Relaxed point defects in BiNbO4 (Pnna)

Each is one defect in a periodic cell, named by the atoms that it adds and removes. Nearby atoms may have rearranged, and its site needn't be the most stable one. Unless it was free, the lattice is the bulk crystal's, which may come from another functional.

Hf in place of one Nb atom (Bi16HfNb15O64, charge +3, atomic moments summing to 1.7 μB), loosely relaxed in r2SCAN:
96
Lattice="11.4203 0 0 5.7101 0 -10.0313 0 11.728 0" pbc="T T T"
O 10.792 4.239 -9.971
O 6.529 7.963 -9.985
O 16.467 3.69 -9.945
O 16.688 10.539 -9.71
O 11.007 10.568 -9.738
O 8.989 0.954 -9.551
O 14.711 1.22 -9.631
Hf 9.82 2.695 -9.055
Bi 12.807 0.105 -8.939
Bi 7.089 11.608 -8.91
Nb 10.599 8.802 -8.842
Nb 16.222 8.839 -8.83
Nb 15.167 2.968 -8.725
Bi 12.798 5.775 -8.694
Bi 6.941 5.928 -8.609
O 14.721 4.705 -7.908
O 5.21 7.033 -7.932
O 10.962 7.044 -7.926
O 8.809 4.103 -7.67
O 9.323 9.437 -7.653
O 6.524 9.466 -7.632
O 12.188 9.532 -7.615
O 15.06 9.538 -7.554
O 13.566 2.238 -7.495
O 5.048 2.288 -7.539
O 8.153 2.943 -7.486
O 10.715 2.107 -7.4
O 8.153 6.927 -7.157
O 13.826 7.058 -7.198
O 11.869 4.675 -7.101
O 6.127 4.781 -6.962
Bi 4.165 5.964 -6.361
Nb 12.282 2.93 -6.275
Bi 10.04 6.147 -6.256
Nb 7.706 8.807 -6.324
Nb 13.361 8.784 -6.326
Bi 4.237 11.699 -6.18
Bi 10.132 0.063 -6.137
Nb 6.266 3.076 -5.969
O 6.312 1.115 -5.62
O 8.163 10.493 -5.469
O 13.821 10.546 -5.474
O 11.939 1.134 -5.351
O 9.424 8.024 -5.163
O 12.165 8.013 -5.112
O 3.641 8.114 -5.106
O 6.511 8.097 -5.068
O 7.699 3.54 -4.859
O 4.828 3.587 -4.907
O 10.664 3.616 -4.948
O 13.468 3.606 -4.934
O 5.264 10.553 -4.698
O 9.073 1.135 -4.602
O 11.035 10.521 -4.593
O 3.409 1.08 -4.522
Bi 7.177 11.702 -3.996
Bi 12.878 11.636 -3.876
Nb 4.83 8.824 -3.82
Nb 10.565 8.789 -3.754
Nb 9.449 2.927 -3.741
Bi 7.189 5.937 -3.691
Nb 3.496 2.809 -3.554
Bi 12.822 5.752 -3.637
O 5.261 7.021 -3.01
O 10.915 6.966 -2.993
O 3.275 4.685 -2.87
O 8.978 4.681 -2.893
O 1.941 2.147 -2.551
O 6.478 9.481 -2.596
O 9.319 9.497 -2.585
O 12.208 9.335 -2.549
O 3.63 9.488 -2.517
O 7.713 2.105 -2.428
O 10.545 2.249 -2.365
O 4.798 2.374 -2.282
O 6.189 4.747 -2.207
O 2.415 6.962 -2.135
O 8.115 7.061 -2.132
O 11.891 4.687 -2.042
Bi 4.337 5.882 -1.448
Bi 9.945 5.887 -1.405
Nb 6.619 3.056 -1.282
Nb 1.984 8.665 -1.263
Nb 7.672 8.851 -1.284
Bi 9.973 0.114 -1.167
Bi 4.146 11.585 -1.156
Nb 0.847 2.958 -1.109
O 8.032 10.675 -0.502
O 0.447 1.146 -0.375
O 2.385 10.448 -0.402
O 2.299 3.447 -0.062
O 3.742 7.958 -0.133
O 9.369 8.16 -0.107
O 5.86 1.63 -0.031
O 7.871 3.717 -0.022
O 6.528 8.076 -0.019

Hf in place of one Nb atom (Bi16HfNb15O64, atomic moments summing to 0.8 μB), loosely relaxed in r2SCAN:
96
Lattice="11.4203 0 0 5.7101 0 -10.0313 0 11.728 0" pbc="T T T"
O 13.475 3.626 -10.01
O 7.747 3.65 -10.002
O 6.488 8.091 -10.021
O 9.335 8.073 -9.986
O 12.204 8.095 -10.004
O 15.055 8.084 -10.013
O 8.983 1.134 -9.677
O 14.702 1.163 -9.61
O 10.956 10.563 -9.629
O 16.663 10.563 -9.627
Bi 7.146 0.013 -8.937
Bi 12.8 0.027 -8.905
Hf 9.395 2.928 -8.787
Nb 15.145 2.929 -8.78
Nb 10.564 8.792 -8.77
Nb 16.269 8.791 -8.767
Bi 7.191 5.878 -8.63
Bi 12.849 5.872 -8.637
O 14.744 4.716 -7.953
O 9.042 4.758 -7.927
O 5.283 7.038 -7.912
O 11.006 7.051 -7.889
O 6.539 9.505 -7.576
O 12.253 9.524 -7.559
O 10.711 2.082 -7.526
O 4.946 2.22 -7.543
O 7.803 2.236 -7.507
O 13.506 2.269 -7.523
O 9.409 9.525 -7.456
O 15.108 9.488 -7.456
O 11.846 4.674 -7.153
O 6.166 4.699 -7.141
O 13.823 7.015 -7.097
O 8.129 7.052 -7.081
Bi 4.299 5.854 -6.413
Bi 10.001 5.857 -6.394
Nb 6.573 2.939 -6.268
Nb 12.234 2.907 -6.285
Nb 7.708 8.831 -6.271
Nb 13.411 8.795 -6.271
Bi 10.002 0.038 -6.118
Bi 4.272 11.711 -6.133
O 11.872 1.144 -5.384
O 6.139 1.175 -5.418
O 8.095 10.606 -5.424
O 13.821 10.561 -5.404
O 4.844 3.617 -5.118
O 10.535 3.601 -5.113
O 13.393 3.628 -4.959
O 7.712 3.676 -4.972
O 3.644 8.097 -5.017
O 6.509 8.147 -4.996
O 9.347 8.134 -4.995
O 12.209 8.122 -4.992
O 3.279 1.156 -4.627
O 8.985 1.181 -4.616
O 5.237 10.587 -4.58
O 10.954 10.589 -4.567
Bi 7.114 0.029 -3.888
Bi 12.848 11.715 -3.87
Nb 3.696 2.923 -3.795
Nb 4.849 8.786 -3.758
Nb 9.398 2.94 -3.743
Nb 10.559 8.802 -3.74
Bi 7.182 5.903 -3.649
Bi 12.868 5.86 -3.625
O 3.326 4.711 -2.943
O 9.051 4.746 -2.94
O 5.292 7.03 -2.929
O 10.991 7.035 -2.901
O 7.749 2.28 -2.556
O 2.061 2.242 -2.53
O 4.909 2.246 -2.539
O 10.629 2.258 -2.514
O 6.535 9.504 -2.53
O 12.253 9.502 -2.54
O 3.689 9.458 -2.436
O 9.401 9.492 -2.416
O 6.194 4.72 -2.162
O 11.882 4.704 -2.111
O 2.419 7.007 -2.088
O 8.128 7.032 -2.078
Bi 4.335 5.81 -1.403
Bi 10.01 5.873 -1.382
Nb 0.866 2.932 -1.255
Nb 1.99 8.77 -1.255
Nb 6.534 2.958 -1.235
Nb 7.7 8.805 -1.24
Bi 4.259 11.708 -1.133
Bi 9.961 11.714 -1.102
O 0.436 1.153 -0.437
O 6.148 1.161 -0.442
O 2.403 10.535 -0.403
O 8.099 10.564 -0.368
O 10.602 3.619 -0.06
O 4.945 3.699 -0.108

Hf in place of one Nb atom (Bi16HfNb15O64, charge +2, atomic moments summing to 0.8 μB), loosely relaxed in r2SCAN:
96
Lattice="11.4203 0 0 5.7101 0 -10.0313 0 11.728 0" pbc="T T T"
O 6.497 8.092 -9.994
O 12.22 8.101 -10.005
O 16.672 10.533 -9.671
O 9.028 1.088 -9.564
O 14.776 1.143 -9.613
O 10.995 10.56 -9.613
O 10.943 3.278 -9.273
Bi 7.077 11.632 -8.91
Bi 12.901 11.678 -8.908
Hf 8.853 2.925 -8.776
Nb 15.174 2.933 -8.781
Nb 10.539 8.797 -8.781
Nb 16.225 8.796 -8.779
Bi 12.898 5.913 -8.645
Bi 7.079 5.955 -8.645
O 10.889 2.579 -8.08
O 14.782 4.73 -7.962
O 9.026 4.78 -8.005
O 10.992 7.041 -7.938
O 5.261 7.068 -7.875
O 6.494 9.519 -7.551
O 4.937 2.25 -7.472
O 13.559 2.273 -7.548
O 9.363 9.526 -7.495
O 12.215 9.503 -7.546
O 15.056 9.538 -7.511
O 7.718 2.155 -7.398
O 8.121 7.074 -7.156
O 6.185 4.721 -7.073
O 11.959 4.772 -7.053
O 13.848 7.056 -7.117
Bi 4.269 5.891 -6.379
Bi 9.984 5.878 -6.448
Nb 7.639 8.763 -6.255
Nb 13.41 8.826 -6.268
Nb 12.423 3.01 -6.247
Bi 9.897 11.616 -6.19
Bi 4.288 0.027 -6.093
Nb 6.442 2.969 -6.148
O 11.862 1.199 -5.623
O 8.086 10.551 -5.434
O 13.83 10.593 -5.415
O 6.122 1.18 -5.308
O 10.571 3.51 -5.256
O 9.341 8.116 -5.062
O 7.752 3.612 -4.955
O 13.533 3.685 -4.951
O 6.477 8.029 -4.986
O 3.651 8.087 -5.031
O 12.227 8.132 -4.979
O 4.921 3.643 -4.945
O 10.934 10.567 -4.683
O 9.005 1.118 -4.624
O 3.322 1.199 -4.561
O 5.259 10.545 -4.592
Bi 12.777 0.067 -3.989
Nb 9.424 2.91 -3.899
Bi 7.14 11.671 -3.863
Nb 10.535 8.787 -3.787
Bi 12.856 5.911 -3.668
Nb 4.822 8.797 -3.743
Nb 3.71 2.947 -3.625
Bi 7.061 5.795 -3.531
O 9.024 4.656 -2.964
O 3.297 4.744 -2.902
O 10.972 7.04 -2.936
O 5.221 7.023 -2.834
O 2.04 2.245 -2.576
O 7.819 2.169 -2.57
O 10.63 2.212 -2.579
O 3.628 9.466 -2.467
O 6.514 9.462 -2.546
O 9.362 9.488 -2.492
O 12.183 9.566 -2.533
O 4.856 2.358 -2.258
O 11.827 4.672 -2.233
O 2.364 7.031 -2.081
O 8.114 6.993 -2.104
O 6.141 4.663 -1.897
Nb 12.155 2.892 -1.372
Bi 9.997 5.825 -1.437
Nb 6.719 2.857 -1.279
Bi 4.179 5.971 -1.331
Nb 1.931 8.827 -1.275
Nb 7.699 8.767 -1.264
Bi 9.983 11.7 -1.152
Bi 4.277 11.715 -1.076
O 0.477 1.141 -0.456
O 6.223 1.136 -0.425
O 2.417 10.52 -0.372
O 8.131 10.547 -0.423
O 10.659 3.615 -0.056
O 2.024 3.706 -0.14
O 7.87 3.616 -0.009
O 3.654 8.061 -0.032
O 9.343 8.058 -0.008

Hf in place of one Nb atom (Bi32HfNb31O128, charge -1), relaxed in r2SCAN:
192
Lattice="11.4203 0 10.0313 -11.4203 0 10.0313 0 -11.728 10.0313" pbc="T T T"
O -3.307 -1.153 4.62
O 2.408 -1.149 4.592
O -2.044 -3.622 4.986
O 0.812 -3.617 5.043
O -0.45 -1.152 5.432
Bi 1.443 -0.002 6.124
Nb -0.857 -2.93 6.268
Bi 1.443 -5.855 6.411
O -0.448 -4.704 7.109
O -4.902 -2.234 7.498
O 0.812 -2.239 7.497
O -2.043 -2.239 7.554
O 3.661 -2.238 7.559
O 0.45 -7.021 7.919
O -3.308 -4.707 7.92
O 2.406 -4.711 7.947
Bi -1.427 -5.866 8.632
Nb 0.863 -8.793 8.766
Nb -3.716 -2.937 8.771
Nb 1.998 -2.942 8.776
Bi -7.139 -0.004 8.907
Bi -1.426 -0.001 8.91
Bi 4.283 -0.005 8.914
O 0.457 -10.57 9.612
O -9.021 -1.181 9.615
O -3.302 -1.163 9.623
O 2.406 -1.159 9.623
O 8.114 -1.155 9.625
O -0.804 -8.104 9.998
O 2.053 -8.098 10.038
O -7.762 -3.643 9.998
O -2.048 -3.634 10.003
O 3.656 -3.625 10.026
O -4.901 -3.641 10.05
O 0.807 -3.618 10.064
O 6.516 -3.623 10.072
O -6.148 -1.175 10.418
O -0.451 -1.157 10.438
O 5.26 -1.155 10.447
Bi 1.426 -0.002 11.147
Nb -1.989 -8.794 11.283
Hf 3.704 -8.795 11.285
Nb -6.576 -2.933 11.273
Nb -0.86 -2.937 11.283
Nb 4.844 -2.929 11.296
Bi -4.279 -5.86 11.413
Bi 1.458 -5.868 11.428
Bi 7.133 -5.859 11.427
O -2.397 -7.017 12.122
O 3.317 -6.964 12.127
O -6.159 -4.703 12.125
O -0.45 -4.695 12.142
O 5.275 -4.684 12.153
O -3.661 -9.486 12.505
O 2.048 -9.489 12.524
O -10.614 -2.238 12.507
O -7.765 -2.239 12.545
O -4.905 -2.233 12.499
O 0.799 -2.218 12.515
O 6.518 -2.214 12.521
O 4.956 -9.558 12.639
O -0.807 -9.489 12.567
O -2.048 -2.234 12.562
O 3.658 -2.221 12.574
O 9.371 -2.23 12.568
O -5.26 -7.019 12.936
O 0.452 -7.021 12.948
O 6.159 -7.025 12.943
O -3.308 -4.706 12.947
O -9.017 -4.704 12.95
O 2.396 -4.682 12.96
O 8.114 -4.699 12.951
Bi -7.138 -5.858 13.654
Bi -1.425 -5.868 13.657
Bi 4.281 -5.862 13.661
Nb -4.847 -8.787 13.789
Nb 0.862 -8.792 13.801
Nb 6.544 -8.825 13.753
Nb -9.422 -2.916 13.791
Nb -3.716 -2.926 13.779
Nb 1.984 -2.92 13.796
Nb 7.704 -2.921 13.797
Bi -1.426 -11.722 13.935
Bi 4.336 -11.67 13.921
Bi 4.285 -0.002 13.928
O -5.256 -10.562 14.636
O 0.451 -10.567 14.645
O -3.304 -1.16 14.632
O 2.402 -1.149 14.641
O 6.189 -10.577 14.688
O -6.521 -8.096 15
O -0.82 -8.111 15.023
O 4.908 -8.08 15.042
O -7.759 -3.623 15.014
O -2.054 -3.629 15.021
O 3.657 -3.608 15.021
O -3.661 -8.083 15.058
O 2.046 -8.088 15.079
O 7.731 -8.119 15.086
O -4.906 -3.607 15.062
O 0.799 -3.621 15.079
O 6.518 -3.619 15.075
O 3.313 -10.551 15.441
O -2.407 -10.566 15.457
O -6.15 -1.151 15.484
O -0.454 -1.156 15.454
O 5.254 -1.147 15.468
Bi -4.285 -11.7 16.179
Bi -4.263 -0.025 16.192
Nb -7.697 -8.798 16.292
Nb -2.014 -8.793 16.32
Nb 3.724 -8.788 16.304
Nb 9.408 -8.794 16.278
Nb -6.574 -2.929 16.299
Nb -0.867 -2.929 16.299
Nb 4.849 -2.929 16.3
Bi 1.425 -5.868 16.433
Bi 7.136 -5.884 16.419
Bi -4.263 -5.832 16.408
O -8.104 -7.03 17.149
O -2.392 -7.001 17.134
O 9.015 -7.018 17.135
O -6.148 -4.703 17.122
O -0.452 -4.699 17.15
O 5.256 -4.709 17.137
O 3.299 -7.02 17.152
O -9.375 -9.491 17.511
O -3.69 -9.463 17.504
O 2.045 -9.493 17.52
O 7.759 -9.499 17.533
O -4.906 -2.247 17.541
O 0.799 -2.233 17.525
O -6.512 -9.507 17.551
O -0.816 -9.486 17.593
O 4.9 -9.494 17.591
O 10.601 -9.479 17.571
O 3.658 -2.253 17.584
O -2.054 -2.232 17.581
O -5.233 -7.01 17.909
O 0.451 -7.022 17.96
O 6.162 -7.026 17.959
O -3.306 -4.7 17.97
O 2.4 -4.712 17.961
Bi -7.087 -5.915 18.675
Bi -1.427 -5.861 18.676
Bi 4.283 -5.859 18.671
Nb -4.876 -8.761 18.845
Nb 0.866 -8.795 18.805
Nb 6.574 -8.798 18.808
Nb -3.716 -2.932 18.82
Nb 1.983 -2.938 18.803
Bi 9.997 -11.721 18.941
O -5.254 -10.567 19.644
O 0.456 -10.571 19.646
O 6.163 -10.57 19.656
O -0.786 -8.096 20.038
O 4.907 -8.097 20.035
O -6.461 -8.038 19.961
O -2.048 -3.628 20.04
O -3.623 -8.094 20.075
O 2.056 -8.099 20.082
O 7.76 -8.098 20.088
O 0.799 -3.637 20.087
O -8.102 -10.624 20.47
O -2.396 -10.568 20.469
O 3.307 -10.566 20.467
O 9.021 -10.567 20.47
O -0.453 -1.161 20.461
Bi -9.963 -11.715 21.172
Bi -4.287 -11.723 21.17
Bi 7.14 -11.725 21.184
Nb -1.979 -8.794 21.315
Nb 3.72 -8.794 21.315
Nb -0.861 -2.922 21.316
Bi 1.427 -5.855 21.451
O -2.396 -7.019 22.157
O 3.309 -7.019 22.158
O -0.451 -4.7 22.164
O -3.627 -9.491 22.547
O 2.055 -9.485 22.541
O -0.788 -9.496 22.589
O 4.907 -9.495 22.59
O 0.452 -7.018 22.977
Bi -1.428 -5.861 23.688
Nb 0.865 -8.791 23.822
Bi -1.426 -11.726 23.953
O 0.453 -10.566 24.665
O -0.816 -8.103 25.033
O 2.045 -8.087 25.102
O -2.394 -10.582 25.489
O 3.296 -10.562 25.471
Bi 1.425 -11.716 26.196

V in place of one Nb atom (Bi16Nb15O64V, charge +2), loosely relaxed in r2SCAN:
96
Lattice="11.4203 0 0 5.7101 0 -10.0313 0 11.728 0" pbc="T T T"
O 10.466 3.518 -10.019
O 13.386 3.667 -9.942
O 14.728 1.139 -9.624
O 9.056 1.241 -9.555
O 10.964 10.597 -9.566
O 16.685 10.575 -9.575
O 7.431 3.355 -9.401
Bi 7.176 0.045 -8.886
Bi 12.863 0.007 -8.89
V 9.465 2.931 -8.779
Nb 15.011 2.932 -8.78
Nb 10.567 8.794 -8.781
Nb 16.26 8.794 -8.778
Bi 7.176 5.819 -8.667
Bi 12.868 5.859 -8.667
O 7.439 2.514 -8.152
O 9.062 4.626 -8.014
O 5.27 7.022 -7.968
O 10.971 6.999 -7.984
O 14.734 4.727 -7.939
O 13.386 2.206 -7.62
O 4.788 2.288 -7.454
O 10.462 2.337 -7.541
O 9.384 9.448 -7.465
O 6.512 9.451 -7.508
O 12.211 9.461 -7.506
O 15.078 9.499 -7.483
O 11.911 4.684 -7.142
O 6.182 4.758 -7.106
O 8.137 6.977 -7.131
O 13.831 7.031 -7.116
Bi 10.013 5.799 -6.476
Bi 4.258 5.957 -6.413
Nb 12.282 2.928 -6.255
Nb 7.716 8.739 -6.281
Nb 6.29 3.017 -6.218
Nb 13.409 8.775 -6.25
Bi 4.25 11.693 -6.182
Bi 9.998 11.646 -6.147
O 6.379 1.083 -5.736
O 11.884 1.122 -5.514
O 8.178 10.49 -5.383
O 13.85 10.55 -5.401
O 7.823 3.497 -5.132
O 10.649 3.594 -5.07
O 3.711 8.083 -5.058
O 4.961 3.578 -4.998
O 13.514 3.56 -5.011
O 6.56 8.022 -4.958
O 9.399 8.027 -5
O 12.276 8.053 -4.924
O 11.012 10.511 -4.656
O 5.302 10.559 -4.705
O 3.386 1.15 -4.561
O 9.105 1.099 -4.554
Bi 7.144 11.72 -3.988
Nb 9.321 2.978 -3.904
Bi 12.812 11.66 -3.914
Nb 4.865 8.84 -3.772
Nb 10.575 8.75 -3.756
Nb 3.608 2.884 -3.622
Bi 7.103 5.935 -3.611
Bi 12.852 5.876 -3.537
O 9.099 4.713 -2.969
O 3.395 4.765 -2.978
O 5.307 7.084 -2.862
O 11.015 7.035 -2.814
O 6.565 9.549 -2.593
O 12.266 9.579 -2.557
O 4.944 2.27 -2.466
O 7.806 2.303 -2.516
O 10.676 2.282 -2.533
O 9.422 9.499 -2.46
O 3.689 9.555 -2.519
O 2.115 2.362 -2.392
O 8.135 7.037 -2.115
O 2.463 7.1 -2.137
O 6.17 4.74 -2.019
O 12.09 4.778 -1.794
Bi 4.286 5.94 -1.38
Nb 12 2.845 -1.307
Nb 6.575 2.936 -1.271
Bi 9.958 5.894 -1.342
Nb 7.7 8.819 -1.279
Nb 2.005 8.855 -1.247
Bi 4.303 0.062 -1.052
Bi 9.968 11.631 -1.107
O 0.471 1.107 -0.417
O 6.203 1.177 -0.392
O 2.431 10.611 -0.388
O 8.127 10.554 -0.397
O 10.491 3.573 -0.085
O 3.672 8.134 -0.055
O 6.505 8.142 -0.01
O 9.369 8.083 -0.033
O 0.804 8.15 -0.007

V in place of one Nb atom (Bi16Nb15O64V, charge +4), loosely relaxed in r2SCAN:
96
Lattice="11.4203 0 0 5.7101 0 -10.0313 0 11.728 0" pbc="T T T"
O 7.706 3.5 -9.99
O 12.251 8.103 -9.983
O 10.754 3.536 -9.899
O 6.545 8.112 -9.938
O 14.783 1.143 -9.631
O 11.011 10.579 -9.563
O 16.669 10.557 -9.6
O 9.243 1.292 -9.303
Bi 12.937 11.721 -8.901
O 10.692 2.863 -8.797
Nb 15.118 2.917 -8.756
Nb 10.597 8.784 -8.767
Nb 16.228 8.773 -8.764
Bi 7.004 11.616 -8.832
V 8.669 2.988 -8.702
Bi 7.009 5.944 -8.664
Bi 12.891 5.867 -8.66
O 8.968 4.611 -8.02
O 10.976 6.958 -7.968
O 14.736 4.692 -7.911
O 5.251 7.045 -7.869
O 13.457 2.221 -7.622
O 7.686 2.304 -7.525
O 9.408 9.45 -7.452
O 12.22 9.446 -7.487
O 6.53 9.54 -7.545
O 15.059 9.457 -7.47
O 4.903 2.24 -7.449
O 11.808 4.525 -7.28
O 8.117 6.989 -7.164
O 6.137 4.715 -7.091
O 13.775 6.97 -7.031
Bi 9.959 5.813 -6.487
Bi 4.216 5.909 -6.337
Nb 7.684 8.738 -6.266
Nb 12.437 2.958 -6.198
Nb 13.419 8.792 -6.219
Bi 9.948 11.553 -6.193
Bi 4.273 0.01 -6.087
Nb 6.281 3.029 -6.087
O 11.901 1.165 -5.596
O 6.198 1.146 -5.428
O 8.139 10.506 -5.424
O 13.852 10.56 -5.374
O 10.624 3.486 -5.254
O 7.783 3.605 -5.047
O 13.584 3.739 -5.014
O 9.36 8.027 -5.03
O 3.671 8.065 -4.999
O 6.499 8.069 -4.992
O 4.928 3.67 -4.896
O 12.253 8.115 -4.889
O 9.041 1.109 -4.673
O 10.969 10.538 -4.651
O 3.32 1.231 -4.574
O 5.272 10.564 -4.592
Bi 12.79 0.001 -3.95
Nb 9.359 2.925 -3.978
Bi 7.164 11.675 -3.899
Nb 10.541 8.752 -3.771
Nb 4.82 8.839 -3.716
Bi 7.087 5.866 -3.572
Bi 12.846 5.953 -3.573
Nb 3.642 2.928 -3.539
O 9.079 4.674 -3.02
O 3.318 4.749 -2.861
O 10.984 7.049 -2.848
O 5.267 7.061 -2.844
O 7.856 2.179 -2.622
O 10.629 2.211 -2.597
O 2.048 2.288 -2.515
O 6.516 9.491 -2.531
O 9.374 9.494 -2.482
O 12.198 9.586 -2.455
O 3.641 9.558 -2.446
O 4.913 2.295 -2.331
O 8.122 7.01 -2.104
O 2.413 7.094 -2.056
O 6.18 4.668 -1.993
O 11.912 4.715 -2.045
Nb 11.995 2.832 -1.395
Bi 9.956 5.821 -1.408
Nb 6.743 2.889 -1.332
Bi 4.234 6.014 -1.333
Nb 7.705 8.782 -1.268
Nb 1.978 8.881 -1.212
Bi 9.975 11.641 -1.157
Bi 4.312 0.07 -0.968
O 0.495 1.112 -0.434
O 6.28 1.152 -0.437
O 8.165 10.539 -0.407
O 2.44 10.603 -0.266
O 7.851 3.64 -0.011
O 10.637 3.583 -0.023
O 3.697 8.115 -0.034
O 9.377 8.059 -0.018

V in place of one Nb atom (Bi16Nb15O64V, charge -2, atomic moments summing to 1.8 μB), loosely relaxed in r2SCAN:
96
Lattice="11.4203 0 0 5.7101 0 -10.0313 0 11.728 0" pbc="T T T"
O 7.802 3.561 -10.001
O 13.483 3.614 -10.014
O 6.511 8.106 -10.015
O 12.235 8.083 -9.995
O 10.995 10.528 -9.656
O 14.737 1.145 -9.608
O 16.684 10.559 -9.609
O 9.097 1.062 -9.537
Bi 7.235 0.05 -8.897
Bi 12.831 11.724 -8.921
V 9.391 2.926 -8.776
Nb 15.134 2.929 -8.778
Nb 10.552 8.791 -8.778
Nb 16.282 8.793 -8.779
Bi 7.235 5.825 -8.654
Bi 12.831 5.873 -8.638
O 14.738 4.718 -7.956
O 9.092 4.797 -8.02
O 5.267 7.03 -7.94
O 10.998 7.062 -7.892
O 7.791 2.293 -7.563
O 13.473 2.252 -7.554
O 12.231 9.515 -7.552
O 4.914 2.232 -7.506
O 6.502 9.49 -7.527
O 9.367 9.512 -7.505
O 15.083 9.489 -7.496
O 10.606 2.292 -7.443
O 6.176 4.708 -7.145
O 11.902 4.752 -7.072
O 8.099 7.047 -7.105
O 13.83 7.031 -7.128
Bi 9.986 5.803 -6.413
Bi 4.303 5.868 -6.432
Nb 6.598 2.94 -6.292
Nb 12.177 2.889 -6.334
Nb 7.706 8.814 -6.263
Nb 13.413 8.796 -6.281
Bi 4.301 11.708 -6.151
Bi 9.986 0.053 -6.145
O 11.868 1.128 -5.414
O 6.172 1.163 -5.444
O 8.101 10.595 -5.421
O 13.832 10.56 -5.43
O 4.871 3.64 -5.091
O 3.669 8.099 -5.052
O 10.568 3.625 -4.99
O 13.388 3.607 -4.966
O 7.744 3.674 -4.999
O 6.524 8.112 -4.97
O 9.36 8.125 -5.025
O 12.233 8.119 -4.986
O 3.287 1.143 -4.656
O 9.001 1.171 -4.602
O 5.248 10.579 -4.592
O 10.956 10.574 -4.607
Bi 7.135 0.058 -3.877
Bi 12.853 11.713 -3.899
Nb 3.669 2.931 -3.833
Nb 4.85 8.79 -3.762
Nb 10.56 8.804 -3.765
Nb 9.377 2.931 -3.689
Bi 12.843 5.812 -3.647
Bi 7.145 5.881 -3.626
O 3.297 4.701 -2.939
O 9.007 4.733 -2.888
O 5.251 7.028 -2.904
O 10.965 7.024 -2.915
O 7.679 2.278 -2.579
O 2.031 2.208 -2.546
O 4.863 2.235 -2.549
O 3.653 9.46 -2.486
O 6.52 9.489 -2.523
O 9.382 9.488 -2.461
O 12.231 9.498 -2.537
O 10.586 2.22 -2.446
O 6.155 4.735 -2.115
O 11.882 4.701 -2.083
O 2.389 6.997 -2.099
O 8.119 7.031 -2.088
Bi 4.271 5.819 -1.385
Bi 10.005 5.886 -1.373
Nb 1.997 8.783 -1.262
Nb 0.889 2.927 -1.232
Nb 6.464 2.979 -1.185
Nb 7.703 8.8 -1.245
Bi 4.279 0.042 -1.109
Bi 10.018 11.711 -1.092
O 6.207 1.1 -0.476
O 0.481 1.142 -0.399
O 2.402 10.537 -0.402
O 8.133 10.55 -0.378
O 4.908 3.556 -0.079
O 10.631 3.612 -0.02
O 3.658 8.062 -0.014
O 9.375 8.084 -0.023

V in place of one Nb atom (Bi16Nb15O64V, charge -4, atomic moments summing to 1.9 μB), loosely relaxed in r2SCAN:
96
Lattice="11.4203 0 0 5.7101 0 -10.0313 0 11.728 0" pbc="T T T"
O 16.417 3.666 -9.967
O 9.308 8.051 -10.028
O 13.484 3.669 -9.916
O 14.836 1.261 -9.692
O 11.047 10.448 -9.714
O 16.643 10.581 -9.614
O 9.13 1.025 -9.41
Bi 7.18 0.009 -8.887
V 9.323 2.944 -8.765
Nb 15.16 2.918 -8.79
Nb 10.54 8.736 -8.808
Nb 16.306 8.795 -8.79
Bi 7.19 5.836 -8.68
Bi 12.875 5.857 -8.65
Bi 12.639 11.653 -8.531
O 9.069 4.802 -8.065
O 5.262 7.013 -7.961
O 14.734 4.708 -7.89
O 10.99 7.033 -7.904
O 7.77 2.345 -7.554
O 12.301 9.413 -7.626
O 6.56 9.497 -7.621
O 13.43 2.199 -7.519
O 9.399 9.54 -7.543
O 4.892 2.242 -7.439
O 10.559 2.382 -7.416
O 15.156 9.442 -7.441
O 8.098 7.031 -7.16
O 6.187 4.721 -7.117
O 11.901 4.767 -7.077
O 13.862 7.015 -7.129
Bi 10.203 0.226 -6.65
Bi 9.933 5.828 -6.432
Bi 4.336 5.859 -6.408
Nb 6.575 2.93 -6.266
Nb 12.228 2.978 -6.274
Nb 7.701 8.831 -6.253
Nb 13.456 8.763 -6.281
Bi 4.3 11.708 -6.144
O 13.762 10.624 -5.545
O 6.189 1.145 -5.431
O 11.801 1.239 -5.358
O 7.982 10.478 -5.335
O 6.437 8.067 -5.079
O 9.365 8.074 -5.122
O 13.458 3.639 -4.977
O 4.896 3.653 -5.021
O 7.744 3.653 -4.969
O 10.599 3.681 -4.965
O 3.612 8.111 -5.002
O 12.238 8.076 -5.027
O 10.987 10.551 -4.749
O 3.293 1.15 -4.646
O 5.183 10.562 -4.578
O 8.977 1.176 -4.475
Bi 12.78 11.709 -3.955
Bi 7.165 0.035 -3.868
Nb 10.556 8.867 -3.884
Nb 3.706 2.903 -3.766
Nb 9.387 2.882 -3.713
Nb 4.865 8.761 -3.733
Bi 7.156 5.827 -3.597
Bi 12.837 5.859 -3.637
O 10.965 7.031 -2.998
O 3.302 4.657 -2.875
O 8.999 4.725 -2.877
O 5.24 6.991 -2.921
O 2.027 2.204 -2.572
O 6.519 9.448 -2.591
O 9.373 9.456 -2.564
O 12.222 9.494 -2.578
O 4.893 2.205 -2.486
O 7.694 2.324 -2.464
O 10.59 2.256 -2.394
O 3.668 9.463 -2.445
O 6.182 4.714 -2.061
O 11.891 4.714 -2.092
O 2.363 7.021 -2.112
O 8.139 7.04 -2.111
Bi 10.002 5.943 -1.433
Nb 0.875 2.924 -1.256
Bi 4.335 5.705 -1.325
Nb 1.991 8.78 -1.303
Nb 7.697 8.847 -1.241
Bi 9.973 0.002 -1.12
Nb 6.499 2.901 -1.068
Bi 4.305 0.026 -1.032
O 8.134 10.559 -0.525
O 0.52 1.143 -0.417
O 2.387 10.549 -0.395
O 6.152 1.154 -0.244
O 4.903 3.68 -0.105
O 2.12 3.539 -0.008
O 6.5 8.015 -0.012
O 0.772 8.104 -0.025
O 9.361 8.122 -0.022
